Relaxed structures from a DFT study of these cases:
- a 2-atom Mo cluster on bare TiN(111), ending in Ti
- a single Mo adatom on bare TiN(111), ending in Ti
- a 3-atom Mo cluster on bare TiN(111), ending in Ti
- a 4-atom Mo cluster on bare TiN(111), ending in Ti
- a 5-atom Mo cluster on bare TiN(111), ending in Ti
- a 6-atom Mo cluster on bare TiN(111), ending in Ti

They can include metastable forms and reference structures, such as a clean host or a free molecule. Learned potentials proposed many of the starting structures, and made any amorphous part.

A slab (Mo3N36O12Ti48), relaxed in PBEsol with the first 48 atoms held:
99
Lattice="10.3475 0 0 -5.1737 8.9612 0 0 0 26.7" pbc="T T F"
O 1.725 0 2
O 6.898 0 2
O -0.862 1.494 2
O 4.311 1.494 2
O 1.725 2.987 2
O 6.898 2.987 2
O -0.862 4.481 2
O 4.311 4.481 2
O -3.449 5.974 2
O 1.725 5.974 2
O -0.862 7.468 2
O 4.311 7.468 2
Ti 3.449 0 2.95
Ti 8.623 0 2.95
Ti 0.862 1.494 2.95
Ti 6.036 1.494 2.95
Ti -1.725 2.987 2.95
Ti 3.449 2.987 2.95
Ti 0.862 4.481 2.95
Ti 6.036 4.481 2.95
Ti -1.725 5.974 2.95
Ti 3.449 5.974 2.95
Ti -4.312 7.468 2.95
Ti 0.862 7.468 2.95
N 0 0 4.17
N 5.174 0 4.17
N 2.587 1.494 4.17
N 7.761 1.494 4.17
N 0 2.987 4.17
N 5.174 2.987 4.17
N -2.587 4.481 4.17
N 2.587 4.481 4.17
N 0 5.974 4.17
N 5.174 5.974 4.17
N -2.587 7.468 4.17
N 2.587 7.468 4.17
Ti 1.725 0 5.389
Ti 6.898 0 5.389
Ti -0.862 1.494 5.389
Ti 4.311 1.494 5.389
Ti 1.725 2.987 5.389
Ti 6.898 2.987 5.389
Ti -0.862 4.481 5.389
Ti 4.311 4.481 5.389
Ti -3.449 5.974 5.389
Ti 1.725 5.974 5.389
Ti -0.862 7.468 5.389
Ti 4.311 7.468 5.389
N 0.839 1.492 6.617
N 6.044 1.491 6.592
N -1.722 2.996 6.613
N 3.436 2.987 6.602
N 0.861 4.471 6.62
N 6.045 4.494 6.609
N -1.715 5.988 6.617
N 3.459 5.96 6.616
N -4.314 7.478 6.622
N 0.872 7.451 6.608
N -1.738 8.958 6.603
N 3.451 8.951 6.615
Ti 2.551 1.487 7.834
Ti 7.782 1.491 7.822
Ti 5.171 2.998 7.777
Ti -2.564 4.512 7.842
Ti 2.61 7.435 7.843
Ti -0.005 8.939 7.78
Ti 10.323 -0.001 7.876
Ti -0.018 2.988 7.865
Ti 2.585 4.463 7.853
Ti 0.018 5.962 7.861
Ti 5.188 5.983 7.858
Ti -2.592 7.484 7.852
N 4.285 1.488 8.95
N 6.925 3.005 8.992
N 4.321 4.491 9.039
N -0.856 7.456 9.048
N 1.726 8.954 8.975
N 1.717 0.001 9.09
N 9.467 1.492 9.112
N 1.71 2.978 9.079
N -0.862 4.481 9.103
N -3.435 5.994 9.09
N 1.736 5.956 9.092
N 4.31 7.462 9.109
Ti 5.982 1.513 10.087
Ti 6.012 4.396 10.139
Ti 3.53 0.046 10.171
Ti 8.525 0.001 10.194
Ti 0.887 1.487 10.175
Ti 3.501 2.959 10.165
Ti 8.575 2.977 10.173
Ti 0.87 4.468 10.165
Ti -1.718 5.983 10.164
Ti 3.455 5.963 10.173
Ti -4.303 7.469 10.167
Ti 0.85 7.545 10.153
Mo 5.966 0.353 12.145
Mo 3.7 1.504 12.269
Mo 5.418 2.954 12.273

A slab (Mo3N36O12Ti48), relaxed in PBEsol with the first 48 atoms held:
99
Lattice="10.3475 0 0 -5.1737 8.9612 0 0 0 26.7" pbc="T T F"
O 1.725 0 2
O 6.898 0 2
O -0.862 1.494 2
O 4.311 1.494 2
O 1.725 2.987 2
O 6.898 2.987 2
O -0.862 4.481 2
O 4.311 4.481 2
O -3.449 5.974 2
O 1.725 5.974 2
O -0.862 7.468 2
O 4.311 7.468 2
Ti 3.449 0 2.95
Ti 8.623 0 2.95
Ti 0.862 1.494 2.95
Ti 6.036 1.494 2.95
Ti -1.725 2.987 2.95
Ti 3.449 2.987 2.95
Ti 0.862 4.481 2.95
Ti 6.036 4.481 2.95
Ti -1.725 5.974 2.95
Ti 3.449 5.974 2.95
Ti -4.312 7.468 2.95
Ti 0.862 7.468 2.95
N 0 0 4.17
N 5.174 0 4.17
N 2.587 1.494 4.17
N 7.761 1.494 4.17
N 0 2.987 4.17
N 5.174 2.987 4.17
N -2.587 4.481 4.17
N 2.587 4.481 4.17
N 0 5.974 4.17
N 5.174 5.974 4.17
N -2.587 7.468 4.17
N 2.587 7.468 4.17
Ti 1.725 0 5.389
Ti 6.898 0 5.389
Ti -0.862 1.494 5.389
Ti 4.311 1.494 5.389
Ti 1.725 2.987 5.389
Ti 6.898 2.987 5.389
Ti -0.862 4.481 5.389
Ti 4.311 4.481 5.389
Ti -3.449 5.974 5.389
Ti 1.725 5.974 5.389
Ti -0.862 7.468 5.389
Ti 4.311 7.468 5.389
N 3.463 0.009 6.613
N 0.876 1.477 6.615
N 6.045 1.506 6.619
N -1.718 2.976 6.607
N 3.446 2.985 6.619
N 0.866 4.47 6.606
N 6.021 4.475 6.607
N -1.724 5.979 6.59
N 3.426 5.975 6.614
N 0.868 7.485 6.611
N 6.027 7.467 6.606
N 3.45 8.957 6.618
Ti 0.017 2.953 7.839
Ti 7.75 4.467 7.782
Ti 0.009 5.985 7.793
Ti 5.128 5.967 7.831
Ti -2.583 7.487 7.809
Ti 5.196 0.03 7.86
Ti 2.608 1.488 7.859
Ti 7.78 1.487 7.854
Ti 5.162 2.995 7.864
Ti 2.572 4.467 7.855
Ti 2.577 7.479 7.863
Ti 5.176 8.947 7.854
N 6.865 5.973 8.939
N 6.905 2.995 9.038
N -0.853 4.47 8.95
N -0.85 7.492 9.012
N 1.746 0.003 9.079
N 6.901 0.007 9.111
N -0.848 1.48 9.095
N 4.323 1.495 9.112
N 1.731 2.972 9.096
N 4.297 4.482 9.104
N 1.719 5.979 9.061
N 4.289 7.461 9.088
Ti -1.718 5.96 10.075
Ti -4.263 7.408 10.119
Ti 8.62 0.004 10.161
Ti 0.874 1.49 10.154
Ti 6.063 1.525 10.177
Ti 3.45 2.988 10.166
Ti -1.721 3.074 10.16
Ti 0.787 4.531 10.16
Ti 6.127 4.543 10.199
Ti 3.441 5.978 10.169
Ti 0.799 7.396 10.197
Ti -1.716 8.912 10.184
Mo -0.575 5.639 12.1
Mo 7.605 4.214 12.284
Mo -3.216 6.365 12.272

A slab (Mo3N36O12Ti48, net moment 3.4 μB), relaxed in r2SCAN+rVV10 with the first 48 atoms held:
99
Lattice="10.3475 0 0 -5.1737 8.9612 0 0 0 26.7" pbc="T T F"
O 1.725 0 2
O 6.898 0 2
O -0.862 1.494 2
O 4.311 1.494 2
O 1.725 2.987 2
O 6.898 2.987 2
O -0.862 4.481 2
O 4.311 4.481 2
O -3.449 5.974 2
O 1.725 5.974 2
O -0.862 7.468 2
O 4.311 7.468 2
Ti 3.449 0 2.95
Ti 8.623 0 2.95
Ti 0.862 1.494 2.95
Ti 6.036 1.494 2.95
Ti -1.725 2.987 2.95
Ti 3.449 2.987 2.95
Ti 0.862 4.481 2.95
Ti 6.036 4.481 2.95
Ti -1.725 5.974 2.95
Ti 3.449 5.974 2.95
Ti -4.312 7.468 2.95
Ti 0.862 7.468 2.95
N 0 0 4.17
N 5.174 0 4.17
N 2.587 1.494 4.17
N 7.761 1.494 4.17
N 0 2.987 4.17
N 5.174 2.987 4.17
N -2.587 4.481 4.17
N 2.587 4.481 4.17
N 0 5.974 4.17
N 5.174 5.974 4.17
N -2.587 7.468 4.17
N 2.587 7.468 4.17
Ti 1.725 0 5.389
Ti 6.898 0 5.389
Ti -0.862 1.494 5.389
Ti 4.311 1.494 5.389
Ti 1.725 2.987 5.389
Ti 6.898 2.987 5.389
Ti -0.862 4.481 5.389
Ti 4.311 4.481 5.389
Ti -3.449 5.974 5.389
Ti 1.725 5.974 5.389
Ti -0.862 7.468 5.389
Ti 4.311 7.468 5.389
N 0.843 1.492 6.632
N 6.043 1.492 6.604
N -1.722 2.996 6.627
N 3.438 2.986 6.615
N 0.861 4.473 6.635
N 6.042 4.494 6.622
N -1.716 5.988 6.632
N 3.458 5.96 6.63
N -4.314 7.477 6.636
N 0.87 7.453 6.622
N -1.736 8.96 6.617
N 3.453 8.952 6.627
Ti 7.781 1.492 7.845
Ti 5.173 2.999 7.802
Ti -0.004 8.939 7.803
Ti 10.325 0.004 7.904
Ti 2.553 1.487 7.86
Ti -0.016 2.984 7.891
Ti -2.567 4.512 7.864
Ti 2.586 4.462 7.881
Ti 0.015 5.964 7.889
Ti 5.185 5.983 7.885
Ti 2.607 7.436 7.861
Ti -2.589 7.485 7.879
N 4.29 1.489 8.983
N 6.921 3.007 9.017
N 1.728 8.953 9.001
N 9.472 1.494 9.13
N 1.711 2.978 9.102
N -0.864 4.478 9.118
N 4.319 4.493 9.065
N -3.437 5.992 9.1
N 1.737 5.96 9.103
N -0.855 7.457 9.078
N 4.308 7.463 9.121
N -3.455 8.96 9.11
Ti 5.993 1.51 10.148
Ti 3.534 0.05 10.232
Ti 8.532 0.002 10.242
Ti 0.886 1.484 10.236
Ti 3.5 2.959 10.227
Ti 8.572 2.975 10.227
Ti 6.012 4.402 10.192
Ti 0.87 4.474 10.23
Ti -1.729 5.982 10.228
Ti 3.447 5.967 10.235
Ti -4.306 7.465 10.23
Ti 0.856 7.539 10.204
Mo 5.991 0.356 12.212
Mo 3.717 1.522 12.33
Mo 5.442 2.98 12.332

A slab (Mo3N36O12Ti48, net moment 2.1 μB), relaxed in RPBE with the first 48 atoms held:
99
Lattice="10.3475 0 0 -5.1737 8.9612 0 0 0 26.7" pbc="T T F"
O 1.725 0 2
O 6.898 0 2
O -0.862 1.494 2
O 4.311 1.494 2
O 1.725 2.987 2
O 6.898 2.987 2
O -0.862 4.481 2
O 4.311 4.481 2
O -3.449 5.974 2
O 1.725 5.974 2
O -0.862 7.468 2
O 4.311 7.468 2
Ti 3.449 0 2.95
Ti 8.623 0 2.95
Ti 0.862 1.494 2.95
Ti 6.036 1.494 2.95
Ti -1.725 2.987 2.95
Ti 3.449 2.987 2.95
Ti 0.862 4.481 2.95
Ti 6.036 4.481 2.95
Ti -1.725 5.974 2.95
Ti 3.449 5.974 2.95
Ti -4.312 7.468 2.95
Ti 0.862 7.468 2.95
N 0 0 4.17
N 5.174 0 4.17
N 2.587 1.494 4.17
N 7.761 1.494 4.17
N 0 2.987 4.17
N 5.174 2.987 4.17
N -2.587 4.481 4.17
N 2.587 4.481 4.17
N 0 5.974 4.17
N 5.174 5.974 4.17
N -2.587 7.468 4.17
N 2.587 7.468 4.17
Ti 1.725 0 5.389
Ti 6.898 0 5.389
Ti -0.862 1.494 5.389
Ti 4.311 1.494 5.389
Ti 1.725 2.987 5.389
Ti 6.898 2.987 5.389
Ti -0.862 4.481 5.389
Ti 4.311 4.481 5.389
Ti -3.449 5.974 5.389
Ti 1.725 5.974 5.389
Ti -0.862 7.468 5.389
Ti 4.311 7.468 5.389
N 6.043 1.492 6.639
N 3.438 2.986 6.649
N 0.843 1.492 6.665
N -1.723 2.995 6.661
N 0.861 4.473 6.667
N 6.043 4.492 6.656
N -1.716 5.987 6.664
N 3.457 5.962 6.663
N -4.314 7.477 6.668
N 0.871 7.454 6.656
N -1.735 8.96 6.651
N 3.451 8.953 6.662
Ti 2.552 1.488 7.917
Ti 7.779 1.492 7.903
Ti -0.017 2.986 7.943
Ti 5.172 2.998 7.86
Ti -2.565 4.513 7.92
Ti 2.586 4.463 7.933
Ti 0.016 5.962 7.94
Ti 5.186 5.984 7.936
Ti 2.61 7.435 7.92
Ti -2.591 7.485 7.931
Ti -0.004 8.94 7.862
Ti 10.325 0.002 7.955
N 4.289 1.489 9.065
N 6.922 3.005 9.1
N 4.32 4.493 9.142
N 1.727 8.954 9.085
N 1.717 0 9.19
N 9.47 1.493 9.211
N 1.71 2.979 9.181
N -0.862 4.481 9.198
N -3.436 5.995 9.183
N 1.736 5.956 9.186
N -0.856 7.455 9.153
N 4.311 7.462 9.204
Ti 3.53 0.045 10.326
Ti 8.534 0 10.341
Ti 0.884 1.486 10.327
Ti 5.988 1.511 10.254
Ti 3.497 2.963 10.321
Ti 8.579 2.978 10.32
Ti 6.014 4.407 10.282
Ti 0.869 4.471 10.315
Ti -1.721 5.983 10.316
Ti 3.451 5.966 10.325
Ti -4.304 7.468 10.315
Ti 0.855 7.535 10.299
Mo 5.989 0.352 12.35
Mo 3.684 1.519 12.475
Mo 5.424 2.986 12.478

A slab (Mo4N36O12Ti48), relaxed in PBEsol with the first 48 atoms held:
100
Lattice="10.3475 0 0 -5.1737 8.9612 0 0 0 26.7" pbc="T T F"
O 1.725 0 2
O 6.898 0 2
O -0.862 1.494 2
O 4.311 1.494 2
O 1.725 2.987 2
O 6.898 2.987 2
O -0.862 4.481 2
O 4.311 4.481 2
O -3.449 5.974 2
O 1.725 5.974 2
O -0.862 7.468 2
O 4.311 7.468 2
Ti 3.449 0 2.95
Ti 8.623 0 2.95
Ti 0.862 1.494 2.95
Ti 6.036 1.494 2.95
Ti -1.725 2.987 2.95
Ti 3.449 2.987 2.95
Ti 0.862 4.481 2.95
Ti 6.036 4.481 2.95
Ti -1.725 5.974 2.95
Ti 3.449 5.974 2.95
Ti -4.312 7.468 2.95
Ti 0.862 7.468 2.95
N 0 0 4.17
N 5.174 0 4.17
N 2.587 1.494 4.17
N 7.761 1.494 4.17
N 0 2.987 4.17
N 5.174 2.987 4.17
N -2.587 4.481 4.17
N 2.587 4.481 4.17
N 0 5.974 4.17
N 5.174 5.974 4.17
N -2.587 7.468 4.17
N 2.587 7.468 4.17
Ti 1.725 0 5.389
Ti 6.898 0 5.389
Ti -0.862 1.494 5.389
Ti 4.311 1.494 5.389
Ti 1.725 2.987 5.389
Ti 6.898 2.987 5.389
Ti -0.862 4.481 5.389
Ti 4.311 4.481 5.389
Ti -3.449 5.974 5.389
Ti 1.725 5.974 5.389
Ti -0.862 7.468 5.389
Ti 4.311 7.468 5.389
N 3.435 0.006 6.605
N 0.844 1.496 6.62
N 6.034 1.499 6.59
N -1.719 2.999 6.611
N 3.433 2.987 6.604
N 0.867 4.476 6.619
N 6.048 4.492 6.605
N -1.714 5.992 6.616
N 3.457 5.961 6.614
N -4.304 7.477 6.618
N 0.873 7.464 6.607
N 3.454 8.955 6.611
Ti 5.163 0 7.797
Ti 2.55 1.495 7.849
Ti 7.771 1.498 7.794
Ti 5.156 3.003 7.789
Ti -2.559 4.51 7.84
Ti 0.027 5.975 7.844
Ti 5.196 5.976 7.841
Ti 2.614 7.443 7.84
Ti -0.016 2.998 7.866
Ti 2.586 4.465 7.862
Ti -2.583 7.486 7.864
Ti 5.161 8.951 7.86
N 4.288 1.5 8.975
N 6.904 2.997 8.974
N -0.858 7.466 9.045
N 1.734 8.96 8.981
N 1.714 0.011 9.101
N 9.469 1.5 9.056
N 1.712 2.984 9.105
N -0.858 4.493 9.109
N 4.307 4.487 9.056
N -3.425 5.999 9.087
N 1.744 5.953 9.088
N 4.321 7.458 9.097
Ti 6.008 1.498 10.105
Ti 6.038 4.438 10.098
Ti 3.461 5.975 10.148
Ti 0.85 7.535 10.112
Ti 3.524 0.05 10.22
Ti 8.554 0.07 10.193
Ti 0.855 1.499 10.193
Ti 3.511 2.94 10.196
Ti 8.524 2.928 10.233
Ti 0.855 4.48 10.164
Ti -1.708 5.992 10.165
Ti -4.311 7.481 10.161
Mo 5.699 0.021 12.27
Mo 7.895 1.436 12.281
Mo 3.938 1.493 12.298
Mo 6.103 2.887 12.261

A slab (Mo4N36O12Ti48), relaxed in PBEsol with the first 48 atoms held:
100
Lattice="10.3475 0 0 -5.1737 8.9612 0 0 0 26.7" pbc="T T F"
O 1.725 0 2
O 6.898 0 2
O -0.862 1.494 2
O 4.311 1.494 2
O 1.725 2.987 2
O 6.898 2.987 2
O -0.862 4.481 2
O 4.311 4.481 2
O -3.449 5.974 2
O 1.725 5.974 2
O -0.862 7.468 2
O 4.311 7.468 2
Ti 3.449 0 2.95
Ti 8.623 0 2.95
Ti 0.862 1.494 2.95
Ti 6.036 1.494 2.95
Ti -1.725 2.987 2.95
Ti 3.449 2.987 2.95
Ti 0.862 4.481 2.95
Ti 6.036 4.481 2.95
Ti -1.725 5.974 2.95
Ti 3.449 5.974 2.95
Ti -4.312 7.468 2.95
Ti 0.862 7.468 2.95
N 0 0 4.17
N 5.174 0 4.17
N 2.587 1.494 4.17
N 7.761 1.494 4.17
N 0 2.987 4.17
N 5.174 2.987 4.17
N -2.587 4.481 4.17
N 2.587 4.481 4.17
N 0 5.974 4.17
N 5.174 5.974 4.17
N -2.587 7.468 4.17
N 2.587 7.468 4.17
Ti 1.725 0 5.389
Ti 6.898 0 5.389
Ti -0.862 1.494 5.389
Ti 4.311 1.494 5.389
Ti 1.725 2.987 5.389
Ti 6.898 2.987 5.389
Ti -0.862 4.481 5.389
Ti 4.311 4.481 5.389
Ti -3.449 5.974 5.389
Ti 1.725 5.974 5.389
Ti -0.862 7.468 5.389
Ti 4.311 7.468 5.389
N 8.628 0.011 6.616
N 0.862 1.484 6.616
N 6.048 1.506 6.607
N -1.716 3.003 6.613
N 3.458 2.975 6.615
N 0.875 4.472 6.606
N 6.033 4.494 6.616
N -1.735 5.983 6.606
N 3.455 5.968 6.616
N 0.868 7.47 6.593
N 6.016 7.471 6.624
N -1.736 8.957 6.607
Ti 5.172 0.01 7.775
Ti 2.58 1.471 7.85
Ti 7.791 1.522 7.84
Ti 0.017 2.973 7.84
Ti 5.19 3.003 7.838
Ti -2.594 4.506 7.847
Ti 2.616 4.454 7.84
Ti -0.002 5.965 7.774
Ti 2.6 7.469 7.817
Ti 10.327 0.006 7.876
Ti 5.154 5.972 7.873
Ti -2.626 7.471 7.858
N 6.911 0.001 9.003
N 4.313 1.5 9.023
N -0.861 4.482 9.02
N 1.737 5.98 9.002
N -0.901 7.471 8.981
N -0.86 1.5 9.114
N 1.755 2.95 9.074
N 6.929 3.029 9.069
N 4.316 4.48 9.111
N 6.889 5.985 9.105
N 4.293 7.472 9.103
N -3.457 8.957 9.108
Ti 6.037 1.471 10.087
Ti 0.862 4.517 10.089
Ti 0.818 7.472 10.135
Ti 0.871 1.497 10.163
Ti -1.695 3.017 10.159
Ti 3.48 2.97 10.161
Ti 6.043 4.488 10.161
Ti -1.633 6.003 10.192
Ti 3.37 6.028 10.216
Ti -4.307 7.473 10.194
Ti -1.631 8.942 10.196
Ti 3.368 8.922 10.221
Mo 5.41 0.382 12.236
Mo 0.194 5.58 12.238
Mo 1.88 7.444 12.259
Mo -1.091 7.476 12.484

A slab (Mo4N36O12Ti48), relaxed in PBEsol with the first 48 atoms held:
100
Lattice="10.3475 0 0 -5.1737 8.9612 0 0 0 26.7" pbc="T T F"
O 1.725 0 2
O 6.898 0 2
O -0.862 1.494 2
O 4.311 1.494 2
O 1.725 2.987 2
O 6.898 2.987 2
O -0.862 4.481 2
O 4.311 4.481 2
O -3.449 5.974 2
O 1.725 5.974 2
O -0.862 7.468 2
O 4.311 7.468 2
Ti 3.449 0 2.95
Ti 8.623 0 2.95
Ti 0.862 1.494 2.95
Ti 6.036 1.494 2.95
Ti -1.725 2.987 2.95
Ti 3.449 2.987 2.95
Ti 0.862 4.481 2.95
Ti 6.036 4.481 2.95
Ti -1.725 5.974 2.95
Ti 3.449 5.974 2.95
Ti -4.312 7.468 2.95
Ti 0.862 7.468 2.95
N 0 0 4.17
N 5.174 0 4.17
N 2.587 1.494 4.17
N 7.761 1.494 4.17
N 0 2.987 4.17
N 5.174 2.987 4.17
N -2.587 4.481 4.17
N 2.587 4.481 4.17
N 0 5.974 4.17
N 5.174 5.974 4.17
N -2.587 7.468 4.17
N 2.587 7.468 4.17
Ti 1.725 0 5.389
Ti 6.898 0 5.389
Ti -0.862 1.494 5.389
Ti 4.311 1.494 5.389
Ti 1.725 2.987 5.389
Ti 6.898 2.987 5.389
Ti -0.862 4.481 5.389
Ti 4.311 4.481 5.389
Ti -3.449 5.974 5.389
Ti 1.725 5.974 5.389
Ti -0.862 7.468 5.389
Ti 4.311 7.468 5.389
N 8.63 0.018 6.603
N 0.854 1.494 6.618
N 6.047 1.507 6.604
N -1.715 3.004 6.62
N 3.459 2.971 6.615
N 0.868 4.471 6.61
N 6.038 4.471 6.618
N -1.735 5.975 6.61
N 3.452 5.96 6.603
N 0.865 7.469 6.589
N 6.019 7.47 6.613
N -1.736 8.956 6.605
Ti 5.177 0.014 7.794
Ti 2.573 1.471 7.841
Ti 2.597 4.442 7.839
Ti -0.004 5.963 7.79
Ti 5.161 5.954 7.839
Ti -2.624 7.458 7.839
Ti 2.607 7.477 7.789
Ti 10.332 0.01 7.862
Ti 7.779 1.526 7.85
Ti 0.017 2.995 7.865
Ti 5.187 2.975 7.865
Ti -2.59 4.5 7.861
N 6.913 0.021 8.973
N 4.309 1.494 9.045
N 1.729 5.965 8.97
N -0.872 7.463 8.974
N 4.316 7.471 9.049
N -0.863 1.509 9.103
N 1.731 2.978 9.104
N 6.911 2.993 9.101
N 4.321 4.449 9.083
N -0.851 4.497 9.052
N 6.883 5.974 9.095
N -3.48 8.957 9.084
Ti 3.409 6.001 10.092
Ti 0.877 7.491 10.096
Ti 6.025 7.465 10.145
Ti -1.668 8.941 10.102
Ti 6.04 1.405 10.218
Ti 0.862 1.505 10.161
Ti -1.719 3 10.19
Ti 3.453 2.97 10.158
Ti 6.044 4.479 10.158
Ti 0.852 4.599 10.228
Ti -1.631 6.011 10.201
Ti 3.373 8.931 10.202
Mo 7.06 0.31 12.298
Mo -0.11 5.878 12.277
Mo 2.068 6.762 12.251
Mo -0.288 8.427 12.262

A slab (Mo4N36O12Ti48), relaxed in PBEsol with the first 48 atoms held:
100
Lattice="10.3475 0 0 -5.1737 8.9612 0 0 0 26.7" pbc="T T F"
O 1.725 0 2
O 6.898 0 2
O -0.862 1.494 2
O 4.311 1.494 2
O 1.725 2.987 2
O 6.898 2.987 2
O -0.862 4.481 2
O 4.311 4.481 2
O -3.449 5.974 2
O 1.725 5.974 2
O -0.862 7.468 2
O 4.311 7.468 2
Ti 3.449 0 2.95
Ti 8.623 0 2.95
Ti 0.862 1.494 2.95
Ti 6.036 1.494 2.95
Ti -1.725 2.987 2.95
Ti 3.449 2.987 2.95
Ti 0.862 4.481 2.95
Ti 6.036 4.481 2.95
Ti -1.725 5.974 2.95
Ti 3.449 5.974 2.95
Ti -4.312 7.468 2.95
Ti 0.862 7.468 2.95
N 0 0 4.17
N 5.174 0 4.17
N 2.587 1.494 4.17
N 7.761 1.494 4.17
N 0 2.987 4.17
N 5.174 2.987 4.17
N -2.587 4.481 4.17
N 2.587 4.481 4.17
N 0 5.974 4.17
N 5.174 5.974 4.17
N -2.587 7.468 4.17
N 2.587 7.468 4.17
Ti 1.725 0 5.389
Ti 6.898 0 5.389
Ti -0.862 1.494 5.389
Ti 4.311 1.494 5.389
Ti 1.725 2.987 5.389
Ti 6.898 2.987 5.389
Ti -0.862 4.481 5.389
Ti 4.311 4.481 5.389
Ti -3.449 5.974 5.389
Ti 1.725 5.974 5.389
Ti -0.862 7.468 5.389
Ti 4.311 7.468 5.389
N 0.87 1.494 6.603
N 6.02 1.494 6.615
N -1.728 2.994 6.603
N 3.443 2.992 6.617
N 0.87 4.495 6.615
N 6.035 4.473 6.617
N -1.717 5.972 6.617
N 3.456 5.977 6.617
N -4.304 7.454 6.615
N 0.861 7.475 6.617
N -1.731 8.956 6.617
N 3.445 8.955 6.602
Ti 2.589 1.494 7.848
Ti 7.751 1.493 7.8
Ti 0.004 2.995 7.8
Ti -2.588 4.482 7.848
Ti 2.586 7.466 7.848
Ti -5.169 8.953 7.8
Ti 5.146 2.989 7.851
Ti 2.602 4.504 7.85
Ti 5.186 5.949 7.85
Ti 0.012 5.999 7.85
Ti -2.572 7.444 7.851
Ti -0.028 8.959 7.85
N -0.862 1.494 8.994
N 1.73 2.992 9.023
N 6.892 2.99 9.024
N -0.861 4.488 9.023
N 4.312 7.461 9.024
N -3.444 8.957 9.024
N 1.718 8.959 9.024
N 4.295 1.494 9.105
N 4.312 4.481 9.117
N -3.441 5.96 9.105
N 1.733 5.989 9.105
N -0.862 7.468 9.117
Ti 6.102 1.494 10.122
Ti 0.83 4.425 10.121
Ti -4.344 7.525 10.122
Ti 3.41 0.004 10.179
Ti 8.646 0.041 10.183
Ti 0.816 1.494 10.183
Ti -1.701 2.948 10.183
Ti 3.41 2.985 10.179
Ti 6.059 4.449 10.179
Ti -1.707 5.939 10.179
Ti 3.466 6.01 10.179
Ti 0.885 7.501 10.179
Mo -0.022 0.041 12.212
Mo 7.807 1.495 12.212
Mo -0.022 2.949 12.212
Mo -0.862 1.494 13.759

A slab (Mo4N36O12Ti48, net moment 4 μB), relaxed in r2SCAN+rVV10 with the first 48 atoms held:
100
Lattice="10.3475 0 0 -5.1737 8.9612 0 0 0 26.7" pbc="T T F"
O 1.725 0 2
O 6.898 0 2
O -0.862 1.494 2
O 4.311 1.494 2
O 1.725 2.987 2
O 6.898 2.987 2
O -0.862 4.481 2
O 4.311 4.481 2
O -3.449 5.974 2
O 1.725 5.974 2
O -0.862 7.468 2
O 4.311 7.468 2
Ti 3.449 0 2.95
Ti 8.623 0 2.95
Ti 0.862 1.494 2.95
Ti 6.036 1.494 2.95
Ti -1.725 2.987 2.95
Ti 3.449 2.987 2.95
Ti 0.862 4.481 2.95
Ti 6.036 4.481 2.95
Ti -1.725 5.974 2.95
Ti 3.449 5.974 2.95
Ti -4.312 7.468 2.95
Ti 0.862 7.468 2.95
N 0 0 4.17
N 5.174 0 4.17
N 2.587 1.494 4.17
N 7.761 1.494 4.17
N 0 2.987 4.17
N 5.174 2.987 4.17
N -2.587 4.481 4.17
N 2.587 4.481 4.17
N 0 5.974 4.17
N 5.174 5.974 4.17
N -2.587 7.468 4.17
N 2.587 7.468 4.17
Ti 1.725 0 5.389
Ti 6.898 0 5.389
Ti -0.862 1.494 5.389
Ti 4.311 1.494 5.389
Ti 1.725 2.987 5.389
Ti 6.898 2.987 5.389
Ti -0.862 4.481 5.389
Ti 4.311 4.481 5.389
Ti -3.449 5.974 5.389
Ti 1.725 5.974 5.389
Ti -0.862 7.468 5.389
Ti 4.311 7.468 5.389
N 8.63 0.016 6.618
N 0.854 1.493 6.635
N 6.046 1.506 6.619
N -1.716 3.003 6.635
N 3.458 2.972 6.63
N 0.868 4.471 6.624
N 6.038 4.473 6.635
N -1.734 5.975 6.624
N 3.451 5.961 6.617
N 0.865 7.469 6.602
N 6.019 7.469 6.629
N -1.734 8.957 6.619
Ti 5.177 0.013 7.818
Ti -0.005 5.963 7.81
Ti 2.607 7.476 7.811
Ti 10.332 0.007 7.892
Ti 2.573 1.471 7.867
Ti 7.777 1.524 7.873
Ti 0.017 2.995 7.893
Ti 5.186 2.976 7.894
Ti 2.596 4.444 7.864
Ti -2.589 4.498 7.89
Ti 5.161 5.955 7.867
Ti -2.622 7.459 7.863
N 6.91 0.017 9
N 1.728 5.966 8.997
N -0.871 7.465 9.002
N -0.864 1.507 9.124
N 4.306 1.496 9.07
N 1.73 2.979 9.114
N 6.911 2.992 9.121
N -0.852 4.496 9.079
N 4.319 4.45 9.099
N 6.887 5.974 9.104
N 4.319 7.47 9.074
N -3.48 8.957 9.101
Ti 3.413 6 10.143
Ti 0.867 1.51 10.227
Ti -1.719 2.995 10.249
Ti 3.444 2.974 10.22
Ti 6.045 4.488 10.224
Ti 0.878 7.488 10.159
Ti 6.032 7.458 10.21
Ti -1.672 8.946 10.153
Ti 6.043 1.406 10.275
Ti 0.855 4.597 10.286
Ti -1.629 6.018 10.262
Ti 3.369 8.928 10.261
Mo -0.116 5.854 12.342
Mo 2.076 6.752 12.311
Mo -0.293 8.44 12.323
Mo 7.069 0.33 12.361
